Relaxed structures: Li3YAs2

The outermost plane of Li on both faces of a (10-10) film of Li3YAs2 was replaced by Na, Ag or In. The film has 18 atoms in its cell. They relaxed, at the in-plane lattice that an earlier step gave it.

A (10-10) film of Li3YAs2, about 11 Å thick (on the ordered crystal's own axes), relaxed in PBEsol (our DFT code):
18
Lattice="4.1906 0 0 0 6.6938 0 0 0 22.6846" pbc="T T F"
Li 0 0.819 6.275
As 0 5.064 6.641
Li 2.095 6.485 7.651
Y 2.095 3.554 7.843
As 0 1.69 8.752
Li 0 5.768 9.006
Li 2.095 1.006 10.004
As 2.095 5.063 10.247
Y 0 3.344 11.342
Li 0 6.691 11.342
As 2.095 1.625 12.438
Li 2.095 5.682 12.681
Li 0 0.92 13.678
As 0 4.998 13.933
Y 2.095 3.135 14.841
Li 2.095 0.203 15.033
As 0 1.624 16.044
Li 0 5.87 16.409

A (10-10) film of Li3YAs2, about 11 Å thick (on the ordered crystal's own axes), relaxed in r2SCAN (our DFT code):
18
Lattice="4.1906 0 0 0 6.6938 0 0 0 22.6846" pbc="T T F"
Li 0 0.823 6.221
As 0 5.083 6.585
Li 2.095 6.499 7.607
Y 2.095 3.568 7.795
As 0 1.689 8.717
Li 0 5.787 8.97
Li 2.095 1 9.987
As 2.095 5.072 10.235
Y 0 3.344 11.342
Li 0 6.691 11.342
As 2.095 1.616 12.449
Li 2.095 5.688 12.698
Li 0 0.901 13.715
As 0 4.999 13.967
Y 2.095 3.12 14.889
Li 2.095 0.189 15.078
As 0 1.605 16.1
Li 0 5.865 16.464

A (10-10) film of Li3YAs2, about 11 Å thick (on the ordered crystal's own axes), with Na for the outermost Li, relaxed in PBEsol (our DFT code):
18
Lattice="4.1906 0 0 0 6.6938 0 0 0 23.1237" pbc="T T F"
Na 0 1.139 5.976
As 0 5.011 6.798
Li 2.095 6.489 7.744
Y 2.095 3.539 8.1
As 0 1.698 8.994
Li 0 5.777 9.189
Li 2.095 0.987 10.207
As 2.095 5.07 10.463
Y 0 3.344 11.562
Li 0 6.691 11.562
As 2.095 1.618 12.661
Li 2.095 5.702 12.916
Li 0 0.911 13.935
As 0 4.99 14.13
Y 2.095 3.15 15.023
Li 2.095 0.2 15.38
As 0 1.678 16.326
Na 0 5.549 17.148

A (10-10) film of Li3YAs2, about 11 Å thick (on the ordered crystal's own axes), with Na for the outermost Li, relaxed in r2SCAN (our DFT code):
18
Lattice="4.1906 0 0 0 6.6938 0 0 0 23.1237" pbc="T T F"
Na 0 1.151 5.926
As 0 5.032 6.738
Li 2.095 6.498 7.698
Y 2.095 3.555 8.057
As 0 1.698 8.96
Li 0 5.8 9.151
Li 2.095 0.982 10.191
As 2.095 5.079 10.45
Y 0 3.344 11.562
Li 0 6.691 11.562
As 2.095 1.609 12.674
Li 2.095 5.706 12.933
Li 0 0.888 13.973
As 0 4.991 14.164
Y 2.095 3.133 15.066
Li 2.095 0.19 15.426
As 0 1.656 16.386
Na 0 5.538 17.198

A (10-10) film of Li3YAs2, about 11 Å thick (on the ordered crystal's own axes), with Ag for the outermost Li, relaxed in PBEsol (our DFT code):
18
Lattice="4.1906 0 0 0 6.6938 0 0 0 23.1237" pbc="T T F"
Ag 0 0.774 6.775
As 0 4.919 6.764
Li 2.095 6.281 7.604
Y 2.095 3.425 8.037
As 0 1.748 9.121
Li 0 5.736 9.166
Li 2.095 0.943 10.236
As 2.095 5.044 10.424
Y 0 3.344 11.562
Li 0 6.691 11.562
As 2.095 1.644 12.7
Li 2.095 5.745 12.888
Li 0 0.952 13.958
As 0 4.94 14.002
Y 2.095 3.263 15.087
Li 2.095 0.407 15.52
Ag 0 5.914 16.349
As 0 1.769 16.359

A (10-10) film of Li3YAs2, about 11 Å thick (on the ordered crystal's own axes), with In for the outermost Li, relaxed in PBEsol (our DFT code):
18
Lattice="4.1906 0 0 0 6.6938 0 0 0 23.1237" pbc="T T F"
In 0 1.066 6.251
As 0 5.052 6.809
Li 2.095 6.517 7.804
Y 2.095 3.445 7.953
As 0 1.7 9.107
Li 0 5.736 9.189
Li 2.095 0.992 10.287
As 2.095 5.033 10.398
Y 0 3.344 11.562
Li 0 6.691 11.562
As 2.095 1.655 12.726
Li 2.095 5.696 12.837
Li 0 0.953 13.935
As 0 4.988 14.017
Y 2.095 3.244 15.17
Li 2.095 0.171 15.319
As 0 1.636 16.315
In 0 5.623 16.872

A (10-10) film of Li3YAs2, about 11 Å thick (on the ordered crystal's own axes), with In for the outermost Li, relaxed in r2SCAN (VASP):
18
Lattice="4.1906 0 0 0 6.6938 0 0 0 23.1237" pbc="T T F"
In 0 1.009 6.167
As 0 5.055 6.782
Li 2.095 6.518 7.803
Y 2.095 3.44 7.907
As 0 1.678 9.07
Li 0 5.735 9.18
Li 2.095 0.973 10.27
As 2.095 5.042 10.394
Y 0 3.344 11.562
Li 0 6.691 11.562
As 2.095 1.646 12.73
Li 2.095 5.716 12.854
Li 0 0.954 13.943
As 0 5.01 14.054
Y 2.095 3.248 15.216
Li 2.095 0.17 15.32
As 0 1.633 16.342
In 0 5.679 16.956
